Relaxed structures from a DFT study of a regular Al-O bond near the interface of amorphous Al2O3 on amorphous InGaZn4O7

They can include metastable forms and reference structures, such as a clean host or a free molecule. Learned potentials proposed many of the starting structures, and made any amorphous part.

A reaction's end (Al52Ga11H2In11O155Zn44), relaxed in r2SCAN:
275
Lattice="11 0 0 0 11 0 0 0 25.5228" pbc="T T T"
O 2.173 0.322 0.013
Zn 3.566 4.395 0.05
Al 3.616 1.351 0.061
Zn 0.549 1.328 0.206
O 5.517 3.892 0.176
O 8.558 7.754 0.173
Al 10.68 4.579 0.353
Zn 2.248 6.969 0.385
Zn 10.514 7.907 0.438
Zn 5.087 8.636 0.381
Ga 6.64 0.501 0.517
O 6.997 9.73 0.584
In 7.558 5.814 0.664
O 3.208 8.846 0.797
Zn 8.616 2.299 1.435
O 2.991 5.6 1.446
O 6.008 7.196 1.432
O 3.955 1.868 1.718
O 10.423 1.552 1.84
O 6.871 1.36 2.128
O 7.76 3.98 2.069
O 10.852 4.469 2.145
O 0.875 7.602 2.096
In 7.747 8.45 2.121
In 5.702 3.192 2.28
Zn 4.463 6.515 2.39
Zn 1.353 5.698 2.586
O 8.694 6.596 2.567
Zn 2.37 8.894 2.634
Zn 10.724 10.889 2.799
O 9.544 9.358 2.953
Ga 3.054 0.947 3.066
O 1.676 10.672 3.054
Zn 0.335 2.772 3.168
O 4.868 4.873 3.331
Zn 10.483 7.675 3.531
In 8.944 4.815 3.643
O 3.8 7.905 3.629
O 6.956 9.579 3.657
O 2.16 2.425 3.816
O 4.405 10.977 3.836
Zn 6.312 0.619 3.861
O 5.497 2.51 4.387
O 1.955 5.458 4.449
Zn 5.277 8.939 4.454
Ga 8.653 10.01 4.603
O 10.2 3.356 4.708
In 3.43 3.836 4.677
O 10.29 0.157 4.793
Zn 5.739 5.744 4.84
O 0.923 8.366 4.856
O 9.959 6.296 5.041
Zn 2.608 7.296 5.078
Zn 1.031 10.313 5.202
O 7.567 5.01 5.281
O 7.68 0.435 5.358
O 6.351 7.374 5.58
Zn 4.309 0.502 5.718
In 0.382 4.814 5.746
O 8.921 8.631 5.798
Zn 9.443 1.572 5.907
Ga 8.127 6.856 5.92
O 4.653 4.652 6.106
O 2.451 0.221 6.184
In 6.462 3.234 6.181
O 5.099 9.752 6.214
O 1.848 3.572 6.645
In 10.752 7.938 6.606
O 3.269 7.733 6.83
Zn 6.675 10.785 6.92
O 5.424 1.45 7.04
Zn 1.54 1.643 7.009
O 8.217 2.468 7.143
Zn 5.357 8.15 7.263
O 0.591 6.148 7.426
Zn 2.808 9.59 7.43
O 0.767 9.491 7.474
O 10.725 1.486 7.581
O 8.753 6.882 7.738
Zn 4.7 5.112 7.988
O 6.268 4.031 8.216
Zn 2.37 6.779 8.214
O 6.784 9.608 8.449
Zn 9.722 2.862 8.536
Ga 2.003 3.829 8.505
Zn 4.261 1.171 8.567
O 5.592 6.758 8.556
Zn 0.054 10.852 8.632
Zn 7.01 2.325 8.775
O 2.588 2.109 8.86
Zn 7.307 5.616 8.858
Zn 10.26 5.704 8.918
O 3.86 10.292 8.924
O 3.128 5.122 9.123
In 8.366 8.487 9.181
O 8.811 4.464 9.345
O 0.425 3.978 9.412
O 9.522 10.145 9.703
O 2.367 7.735 9.828
O 5.702 1.397 9.929
O 8.586 2.03 10.07
Zn 5.709 10.225 10.078
O 10.429 7.109 10.239
O 1.169 10.986 10.249
O 7.526 7.038 10.42
Zn 5.521 7.272 10.424
In 2.848 9.602 10.692
Ga 8.581 0.379 10.858
In 2.175 1.707 10.946
Ga 1.084 7.253 11.023
Ga 8.431 3.662 11.092
Zn 3.488 5.127 11.226
O 6.617 3.918 11.348
Zn 0.457 4.399 11.35
O 4.776 8.847 11.256
Ga 5.423 2.489 11.375
Zn 10.77 9.938 11.352
O 7.173 10.399 11.365
O 3.716 3.197 11.465
Zn 8.973 6.853 11.723
O 3.468 0.306 11.817
O 9.646 4.869 11.858
O 1.728 5.778 12.018
O 4.936 6.161 11.989
O 1.166 8.8 12.008
O 9.841 0.424 12.206
O 0.756 2.656 12.192
O 9.315 8.615 12.525
Zn 6.468 5.312 12.787
O 8.451 2.604 12.864
Zn 4.682 7.896 13.032
Zn 7.677 9.536 13.005
O 5.654 1.625 13.104
Ga 10.196 1.998 13.132
Al 4.151 0.539 13.402
H 0.839 0.385 13.599
O 8.048 6.167 13.619
Zn 10.839 8.466 13.619
Zn 9.702 5.157 13.806
O 2.982 7.629 13.935
Al 2.02 6.142 14.045
Ga 7.114 2.398 14.108
Zn 1.627 2.816 14.098
Zn 4.337 3.292 14.066
O 6.387 8.299 14.102
O 3.194 1.718 14.191
O 2.75 4.488 14.213
O 0.175 6.547 14.166
O 0.438 0.954 14.273
O 6.198 4.062 14.342
O 4.288 9.98 14.282
O 10.507 3.491 14.426
O 7.25 10.636 14.603
O 1.002 9.351 14.782
Al 7.618 7.278 14.957
Al 2.781 9.072 15.047
Al 5.819 9.763 15.245
O 7.842 1.891 15.742
Al 0.608 10.835 15.729
O 9.131 7.787 15.799
O 9.777 10.404 15.946
H 2.411 10.639 15.896
Al 8.206 0.18 15.956
O 4.351 5.698 16.006
O 1.77 6.014 15.965
Al 0.122 6.74 16.004
O 4.563 3.24 16.146
Al 10.751 3.752 16.148
Al 2.95 4.47 16.145
Al 5.894 4.775 16.064
O 1.492 3.251 16.233
O 6.849 6.365 16.227
O 5.327 0.155 16.543
O 10.066 5.392 16.515
O 3.202 8.322 16.622
O 6.422 8.909 16.696
O 7.359 4.135 17.009
Al 9.741 8.963 16.967
Al 4.8 1.769 17.092
O 0.324 8.162 17.126
O 0.578 0.727 17.188
O 9.794 2.911 17.277
Al 3.53 6.532 17.402
Al 7.931 2.498 17.533
Al 8.534 5.343 17.536
Al 1.58 2.033 17.566
O 7.753 0.065 17.705
Al 6.437 7.465 17.795
O 3.239 1.516 17.92
O 3.054 4.752 17.922
Al 1.932 8.61 17.853
Al 6.099 10.259 17.963
O 6.128 2.313 18.197
O 5.043 6.555 18.433
O 7.796 6.606 18.558
O 2.446 7.184 18.672
O 9.456 9.433 18.667
O 2.157 10.05 18.802
O 1.078 3.009 18.936
O 8.752 1.924 19.132
Al 10.169 3.087 19.121
O 9.181 4.604 19.107
O 5.989 8.831 19.072
Al 8.95 0.16 19.236
Al 3.305 0.322 19.229
O 5.066 0.122 19.309
Al 2.501 4.226 19.486
Al 5.727 3.101 19.706
O 3.928 3.118 20.091
O 6.452 4.691 20.051
O 1.127 5.321 20.101
Al 5.19 5.933 20.08
Al 9.988 8.51 20.062
Al 8.18 5.636 20.155
O 0.718 8.414 20.163
O 10.66 0.263 20.273
Al 2.013 6.975 20.363
Al 1.158 10.151 20.418
O 9.325 7.003 20.478
O 3.571 5.582 20.65
Al 5.043 8.65 20.568
O 7.748 10.812 20.551
Al 6.092 0.348 20.836
O 2.442 0.409 20.78
O 10.519 3.034 20.96
O 3.311 8.351 20.992
O 5.89 2.068 21.134
O 5.856 7.161 21.19
Al 0.564 4.362 21.434
Al 10.733 1.433 21.683
O 9.513 9.195 21.651
O 5.302 9.993 21.661
Al 4.244 2.637 21.836
O 8.367 5.549 22.034
O 2.185 3.762 22.056
O 1.838 6.653 22.165
Al 9.027 7.3 22.201
Al 8.392 10.49 22.228
O 0.942 10.076 22.365
O 9.226 1.13 22.535
Al 3.285 5.338 22.52
Al 2.347 0.317 22.576
O 3.953 1.152 22.765
O 4.711 4.081 22.817
Al 2.978 8.078 22.767
O 1.065 1.616 22.941
O 6.833 0.326 23.014
O 10.786 4.817 22.978
O 7.629 7.939 23.014
Al 5.973 7.219 23.087
O 4.212 6.83 23.172
Al 8.952 4.579 23.346
O 10.435 7.499 23.288
O 7.548 3.378 23.405
Al 10.609 9.319 23.379
Al 5.069 10.578 23.387
O 3.253 9.855 23.5
Al 7.896 1.659 23.566
Al 0.818 6.361 23.674
Al 1.645 3.262 23.784
O 8.957 9.952 23.902
Al 6.035 4.215 24.003
O 2.278 5.091 24.103
O 5.749 8.872 24.097
O 6.532 5.878 24.213
O 1.941 7.871 24.248
Al 7.695 8.893 24.559
O 3.021 2.736 24.77
Al 2.119 9.575 25.027
O 5.043 0.421 25.091
O 0.392 3.157 25.115
O 9.071 4.732 25.132
O 0.292 9.548 25.096
O 8.018 1.476 25.292
O 0.339 6.148 25.441

A reaction's end (Al52Ga11H2In11O155Zn44), relaxed in HSE06:
275
Lattice="11 0 0 0 11 0 0 0 25.5228" pbc="T T T"
Al 3.613 1.346 0.038
Zn 3.564 4.389 0.036
Zn 0.55 1.338 0.18
O 5.51 3.873 0.165
O 8.558 7.76 0.17
Al 10.685 4.585 0.334
Zn 2.235 6.977 0.368
Zn 10.515 7.904 0.419
Zn 5.088 8.637 0.373
Ga 6.642 0.499 0.5
O 6.999 9.73 0.571
In 7.574 5.827 0.662
O 3.199 8.842 0.773
Zn 8.62 2.294 1.419
O 2.998 5.611 1.421
O 6.014 7.202 1.42
O 3.955 1.859 1.696
O 10.435 1.553 1.826
O 6.868 1.363 2.105
O 7.771 3.981 2.058
O 10.867 4.476 2.118
O 0.875 7.598 2.086
In 7.75 8.452 2.104
In 5.717 3.194 2.258
Zn 4.463 6.522 2.373
Zn 1.366 5.697 2.567
O 8.666 6.59 2.55
Zn 2.367 8.9 2.613
Zn 10.728 10.893 2.793
O 9.54 9.36 2.934
O 1.686 10.683 3.042
Ga 3.059 0.958 3.053
Zn 0.34 2.788 3.151
O 4.874 4.873 3.3
Zn 10.488 7.691 3.523
In 8.946 4.822 3.629
O 3.801 7.913 3.616
O 6.961 9.582 3.626
O 4.406 0.012 3.847
O 2.18 2.446 3.797
Zn 6.31 0.641 3.853
O 5.534 2.543 4.361
O 1.968 5.457 4.437
Zn 5.293 8.941 4.432
In 3.449 3.853 4.632
Ga 8.644 10.007 4.58
O 10.212 3.388 4.684
O 10.277 0.154 4.778
Zn 5.758 5.717 4.823
O 0.924 8.372 4.847
O 9.971 6.294 5.013
Zn 2.609 7.309 5.068
Zn 1.012 10.315 5.209
O 7.676 0.422 5.345
O 7.583 5.016 5.268
O 6.346 7.365 5.549
Zn 4.269 0.467 5.735
In 0.398 4.822 5.725
O 8.926 8.618 5.755
Zn 9.423 1.553 5.913
Ga 8.121 6.858 5.888
O 4.645 4.643 6.081
O 2.414 0.223 6.207
In 6.447 3.225 6.174
O 5.11 9.742 6.193
In 10.742 7.921 6.574
O 1.819 3.586 6.67
O 3.242 7.733 6.838
Zn 6.647 10.808 6.91
O 5.384 1.46 7.029
Zn 1.528 1.667 7.029
O 8.186 2.46 7.126
Zn 5.306 8.127 7.217
O 0.578 6.155 7.402
O 0.733 9.465 7.456
Zn 2.761 9.588 7.455
O 10.704 1.482 7.58
O 8.746 6.905 7.705
Zn 4.689 5.119 7.969
O 6.26 4.047 8.186
Zn 2.337 6.787 8.233
Zn 9.688 2.858 8.531
Ga 1.982 3.834 8.527
O 5.599 6.766 8.526
O 6.793 9.683 8.467
Zn 4.237 1.171 8.581
Zn 0.047 10.839 8.614
Zn 6.971 2.354 8.782
Zn 7.316 5.63 8.821
O 2.569 2.122 8.894
Zn 10.27 5.703 8.926
O 3.865 10.286 8.906
O 3.123 5.122 9.115
In 8.342 8.512 9.104
O 8.8 4.476 9.337
O 0.407 4.002 9.421
O 9.517 10.122 9.668
O 5.679 1.397 9.942
O 2.413 7.736 9.857
O 8.53 2.051 10.045
Zn 5.753 10.262 10.112
O 10.509 7.094 10.237
O 1.227 10.951 10.191
O 7.549 7.086 10.374
Zn 5.537 7.282 10.39
In 2.89 9.619 10.68
Ga 8.607 0.389 10.809
In 2.139 1.687 10.976
Ga 8.422 3.669 11.093
Ga 1.133 7.262 11.052
Zn 3.49 5.092 11.241
O 4.807 8.862 11.248
Zn 10.817 9.95 11.31
Ga 5.415 2.464 11.406
O 6.613 3.89 11.374
Zn 0.418 4.424 11.374
O 7.217 10.443 11.415
O 3.717 3.174 11.497
Zn 9.013 6.914 11.659
O 3.471 0.317 11.837
O 9.596 4.917 11.848
O 4.958 6.151 11.943
O 9.984 0.563 11.981
O 1.212 8.818 12.022
O 1.728 5.778 12.058
O 0.799 2.713 12.185
O 9.396 8.608 12.531
Zn 6.479 5.303 12.79
O 8.47 2.59 12.885
Zn 4.722 7.852 12.982
Zn 7.703 9.504 13.018
O 5.64 1.628 13.147
Ga 10.237 2.042 13.114
Al 4.12 0.542 13.431
O 7.995 6.248 13.632
Zn 0.007 8.572 13.639
H 9.748 10.63 13.575
Zn 9.665 5.319 13.802
O 3.003 7.555 13.885
Al 2.017 6.084 14.03
Ga 7.133 2.412 14.127
Zn 4.332 3.26 14.097
O 6.33 8.324 14.109
Zn 1.599 2.702 14.169
O 2.757 4.452 14.239
O 0.23 6.687 14.239
H 9.564 10.259 14.199
O 3.211 1.674 14.313
O 0.196 1.284 14.437
O 10.53 3.763 14.391
O 6.205 4.065 14.352
O 4.218 9.995 14.35
O 7.227 10.598 14.66
O 1.2 9.63 14.839
Al 7.564 7.328 14.988
Al 2.83 8.942 14.952
Al 5.773 9.766 15.276
Al 0.365 0.027 15.576
O 7.78 1.878 15.798
O 9.015 7.926 15.826
Al 8.099 0.173 16.049
O 4.364 5.712 16.026
O 1.836 6.023 15.988
Al 10.764 3.805 16.107
Al 2.978 4.462 16.149
Al 5.906 4.782 16.069
Al 0.213 6.728 16.063
O 4.603 3.264 16.179
O 9.734 10.522 16.171
O 1.5 3.293 16.258
O 6.847 6.376 16.258
O 5.318 0.171 16.572
O 10.095 5.457 16.579
O 3.16 8.43 16.595
O 6.29 8.883 16.722
O 1.019 0.556 17.029
O 7.397 4.163 16.987
Al 9.729 8.978 17.016
Al 4.853 1.797 17.128
O 0.322 8.19 17.094
O 9.857 2.905 17.242
Al 3.515 6.506 17.421
Al 1.65 2.035 17.525
Al 7.97 2.557 17.534
Al 8.54 5.383 17.543
Al 6.416 7.458 17.82
Al 1.917 8.663 17.845
O 7.687 10.976 17.779
O 3.066 4.744 17.936
O 3.307 1.57 17.973
Al 6.04 10.232 17.997
O 6.178 2.346 18.227
O 5.023 6.555 18.454
O 7.785 6.607 18.588
O 2.424 7.209 18.638
O 9.464 9.413 18.714
O 1.098 2.954 18.922
O 2.205 10.043 18.858
O 8.808 1.885 19.067
Al 10.205 3.076 19.095
O 9.163 4.574 19.096
O 5.979 8.815 19.106
Al 8.918 0.124 19.247
O 5.067 0.125 19.34
Al 3.312 0.354 19.26
Al 2.512 4.196 19.49
Al 5.737 3.103 19.736
O 3.944 3.124 20.117
O 6.453 4.695 20.069
O 1.14 5.297 20.079
Al 5.191 5.933 20.096
Al 10.007 8.497 20.095
Al 8.185 5.622 20.161
O 0.732 8.412 20.167
O 10.667 0.247 20.276
Al 2.031 6.963 20.345
Al 1.173 10.149 20.437
O 9.344 6.984 20.489
O 3.568 5.585 20.647
Al 5.04 8.642 20.591
O 7.749 10.817 20.579
O 2.435 0.43 20.801
Al 6.093 0.344 20.864
O 10.532 3.026 20.936
O 3.313 8.334 20.992
O 5.893 2.066 21.156
O 5.851 7.155 21.209
Al 0.57 4.356 21.424
Al 10.74 1.427 21.67
O 9.514 9.185 21.665
O 5.296 9.989 21.674
Al 4.246 2.635 21.855
O 2.187 3.758 22.047
O 8.364 5.543 22.035
O 1.834 6.638 22.146
Al 9.022 7.288 22.207
Al 8.403 10.492 22.239
O 0.944 10.076 22.372
O 9.233 1.133 22.534
Al 3.279 5.334 22.514
Al 2.342 0.323 22.59
O 3.951 1.151 22.781
O 4.709 4.08 22.826
Al 2.977 8.065 22.757
O 1.058 1.62 22.937
O 6.836 0.323 23.012
O 10.783 4.808 22.961
O 7.629 7.926 23.022
Al 5.971 7.212 23.096
O 4.207 6.822 23.175
Al 8.954 4.579 23.345
O 10.434 7.489 23.283
O 7.553 3.378 23.408
Al 10.611 9.306 23.374
Al 5.064 10.567 23.392
O 3.254 9.846 23.489
Al 7.897 1.659 23.556
Al 0.819 6.353 23.656
Al 1.637 3.267 23.771
O 8.96 9.947 23.902
Al 6.039 4.213 24.007
O 2.271 5.088 24.088
O 5.75 8.865 24.092
O 6.53 5.873 24.225
O 1.934 7.868 24.222
Al 7.694 8.891 24.555
O 3.002 2.734 24.768
Al 2.116 9.571 25.001
O 5.042 0.41 25.087
O 0.383 3.164 25.095
O 9.074 4.744 25.124
O 0.295 9.537 25.083
O 8.016 1.473 25.277
O 0.343 6.15 25.422
O 2.169 0.319 25.498

A reaction's end (Al52Ga11H2In11O155Zn44), relaxed in HSE06:
275
Lattice="11 0 0 0 11 0 0 0 25.5228" pbc="T T T"
Al 3.622 1.363 0.029
Zn 3.585 4.406 0.021
Zn 0.564 1.358 0.159
O 5.526 3.883 0.157
O 8.57 7.776 0.178
Al 10.707 4.604 0.323
Zn 2.262 6.979 0.337
Zn 10.53 7.919 0.406
Zn 5.096 8.648 0.37
Ga 6.644 0.511 0.496
O 7.002 9.742 0.578
In 7.585 5.837 0.656
O 3.207 8.854 0.763
Zn 8.625 2.304 1.411
O 3.01 5.624 1.412
O 6.017 7.212 1.419
O 3.965 1.867 1.691
O 10.443 1.562 1.809
O 6.874 1.363 2.108
O 7.778 3.986 2.053
O 10.886 4.486 2.105
O 0.875 7.608 2.099
In 7.751 8.455 2.106
In 5.731 3.199 2.252
Zn 4.473 6.525 2.375
Zn 1.378 5.71 2.558
O 8.658 6.588 2.552
Zn 2.378 8.897 2.592
Zn 10.702 10.9 2.762
O 9.541 9.356 2.942
Ga 3.065 0.963 3.039
O 1.68 10.683 3.039
Zn 0.339 2.8 3.14
O 4.876 4.872 3.299
Zn 10.493 7.689 3.532
In 8.939 4.824 3.634
O 3.798 7.914 3.618
O 6.961 9.582 3.632
O 2.179 2.439 3.793
O 4.394 0.016 3.856
Zn 6.304 0.642 3.859
O 5.556 2.543 4.353
O 1.968 5.457 4.437
Zn 5.307 8.916 4.44
In 3.447 3.848 4.619
Ga 8.645 9.998 4.588
O 10.211 3.395 4.67
O 10.275 0.155 4.767
Zn 5.764 5.692 4.833
O 0.92 8.382 4.878
O 9.966 6.302 5.017
Zn 2.607 7.312 5.071
Zn 1.048 10.333 5.088
O 7.587 5.002 5.286
O 7.673 0.407 5.363
O 6.343 7.348 5.552
In 0.392 4.819 5.719
Zn 4.234 0.415 5.751
O 8.921 8.617 5.776
Zn 9.408 1.512 5.941
Ga 8.121 6.851 5.903
O 4.637 4.619 6.081
O 2.375 0.164 6.226
In 6.441 3.196 6.183
O 5.11 9.715 6.199
In 10.739 7.93 6.595
O 1.785 3.549 6.669
O 3.224 7.717 6.85
Zn 6.638 10.778 6.922
O 5.361 1.428 7.019
Zn 1.495 1.626 7.03
O 8.177 2.432 7.153
Zn 5.285 8.1 7.223
O 0.555 6.13 7.409
Zn 2.704 9.553 7.503
O 10.681 1.43 7.606
O 0.715 9.37 7.631
O 8.725 6.89 7.726
Zn 4.67 5.088 7.97
O 6.246 4.019 8.191
Zn 2.314 6.764 8.24
Ga 1.964 3.8 8.519
O 5.565 6.737 8.531
O 6.775 9.65 8.483
Zn 4.225 1.151 8.576
Zn 9.688 2.825 8.554
Zn 0.016 10.811 8.68
Zn 6.976 2.334 8.805
Zn 7.295 5.606 8.823
O 2.542 2.082 8.883
Zn 10.242 5.677 8.916
O 3.813 10.276 8.948
O 3.102 5.088 9.11
In 8.326 8.488 9.152
O 0.395 3.957 9.432
O 8.78 4.442 9.351
O 9.477 10.113 9.745
O 5.656 1.399 9.939
O 2.399 7.689 9.877
O 8.556 2.013 10.091
Zn 5.701 10.236 10.105
O 10.459 7.03 10.267
O 1.155 10.952 10.288
O 7.508 7.032 10.376
Zn 5.498 7.252 10.396
In 2.831 9.579 10.723
Ga 8.572 0.367 10.891
In 2.152 1.663 10.971
Ga 8.401 3.638 11.101
Ga 1.093 7.226 11.051
Zn 3.475 5.08 11.238
O 4.771 8.83 11.254
Ga 5.388 2.451 11.413
O 6.591 3.871 11.376
Zn 0.428 4.372 11.369
Zn 10.744 9.895 11.394
O 7.122 10.479 11.431
O 3.681 3.151 11.467
Zn 8.95 6.814 11.678
O 3.435 0.274 11.883
O 9.612 4.83 11.875
O 4.932 6.134 11.975
O 1.162 8.763 12.034
O 1.722 5.746 12.052
O 9.851 0.429 12.213
O 0.758 2.634 12.223
O 9.252 8.582 12.444
Zn 6.44 5.261 12.813
O 8.436 2.581 12.901
Zn 4.721 7.856 12.994
Zn 7.67 9.535 13.008
O 5.613 1.628 13.157
Ga 10.185 1.997 13.157
Al 4.131 0.526 13.455
O 8.012 6.153 13.624
Zn 10.728 8.435 13.637
H 0.622 0.28 13.678
Zn 9.66 5.141 13.822
O 2.976 7.617 13.927
Al 1.989 6.118 14.015
Ga 7.108 2.38 14.149
Zn 1.637 2.786 14.117
O 0.142 6.573 14.14
O 6.376 8.303 14.126
Zn 4.331 3.242 14.198
O 2.755 4.472 14.225
O 0.386 0.947 14.339
O 3.177 1.658 14.306
O 10.507 3.491 14.44
O 6.202 4.04 14.38
H 0.267 9.659 14.381
O 4.342 9.982 14.358
O 7.287 10.644 14.623
Al 7.593 7.253 14.969
Al 3.103 8.892 15.135
Al 5.896 9.754 15.289
O 7.832 1.881 15.79
O 9.119 7.758 15.772
Al 0.451 10.865 15.834
O 1.744 6.044 15.898
Al 8.164 0.171 16.035
O 4.341 5.666 16.037
Al 0.089 6.729 15.987
O 1.871 9.816 15.956
Al 5.89 4.757 16.108
O 9.727 10.391 16.104
O 4.623 3.221 16.21
Al 10.756 3.737 16.158
Al 2.9 4.555 16.158
O 6.778 6.378 16.223
O 1.503 3.307 16.255
O 10.071 5.375 16.504
O 5.365 0.131 16.586
O 3.6 8.226 16.676
O 6.599 8.938 16.724
O 7.372 4.147 17.049
Al 9.697 8.879 17.013
Al 4.849 1.755 17.146
O 0.295 8.118 17.089
O 0.577 0.881 17.176
O 9.775 2.966 17.311
Al 3.628 6.54 17.491
Al 1.64 2.106 17.594
Al 7.939 2.498 17.576
Al 8.606 5.28 17.589
Al 2.026 8.743 17.576
O 7.746 0.114 17.781
Al 6.48 7.447 17.79
O 3.269 1.504 17.929
O 3.035 4.803 17.94
Al 6.136 10.249 18.008
O 6.161 2.317 18.247
O 5.125 6.504 18.479
O 7.861 6.593 18.529
O 2.43 7.308 18.587
O 9.441 9.421 18.694
O 2.163 10.046 18.773
O 1.116 3.048 18.968
Al 10.204 3.084 19.146
O 5.988 8.805 19.061
Al 3.317 0.294 19.223
O 8.79 1.933 19.16
O 9.232 4.611 19.167
O 5.08 0.111 19.328
Al 8.963 0.167 19.263
Al 2.537 4.276 19.521
Al 5.761 3.12 19.74
O 3.966 3.153 20.093
O 6.504 4.699 20.095
O 1.148 5.369 20.087
Al 5.238 5.931 20.13
Al 9.994 8.533 20.094
Al 8.207 5.652 20.174
O 0.709 8.434 20.225
O 10.668 0.264 20.265
Al 2 7.054 20.29
Al 1.172 10.156 20.381
O 9.305 7.039 20.496
O 3.6 5.6 20.633
Al 5.058 8.656 20.566
O 7.754 10.822 20.568
O 2.45 0.404 20.763
Al 6.102 0.361 20.859
O 10.556 3.035 20.973
O 3.329 8.369 20.965
O 5.9 2.079 21.155
O 5.882 7.182 21.209
Al 0.585 4.39 21.409
Al 10.757 1.427 21.684
O 9.514 9.217 21.675
O 5.319 9.994 21.663
Al 4.251 2.659 21.837
O 2.208 3.788 22.024
O 8.389 5.57 22.049
O 1.86 6.675 22.127
Al 9.03 7.317 22.219
Al 8.399 10.51 22.241
O 0.934 10.127 22.367
O 9.243 1.143 22.537
Al 3.291 5.369 22.493
Al 2.353 0.332 22.558
Al 2.988 8.088 22.732
O 3.956 1.167 22.75
O 4.725 4.103 22.812
O 1.09 1.644 22.927
O 6.84 0.345 23.004
O 10.811 4.839 22.956
O 7.639 7.948 23.038
Al 5.982 7.24 23.099
O 4.223 6.851 23.158
Al 8.983 4.593 23.342
O 10.447 7.52 23.283
O 7.572 3.399 23.404
Al 10.614 9.34 23.366
Al 5.072 10.583 23.379
O 3.26 9.868 23.472
Al 7.904 1.679 23.551
Al 0.837 6.384 23.635
Al 1.658 3.291 23.753
O 8.963 9.973 23.912
Al 6.053 4.232 23.996
O 2.294 5.112 24.074
O 5.756 8.889 24.092
O 6.531 5.895 24.229
O 1.949 7.893 24.208
Al 7.705 8.911 24.565
O 3.016 2.751 24.756
Al 2.125 9.59 24.989
O 5.049 0.43 25.073
O 0.4 3.184 25.077
O 9.094 4.763 25.12
O 0.305 9.558 25.08
O 8.014 1.49 25.273
O 0.366 6.171 25.411
O 2.182 0.333 25.509
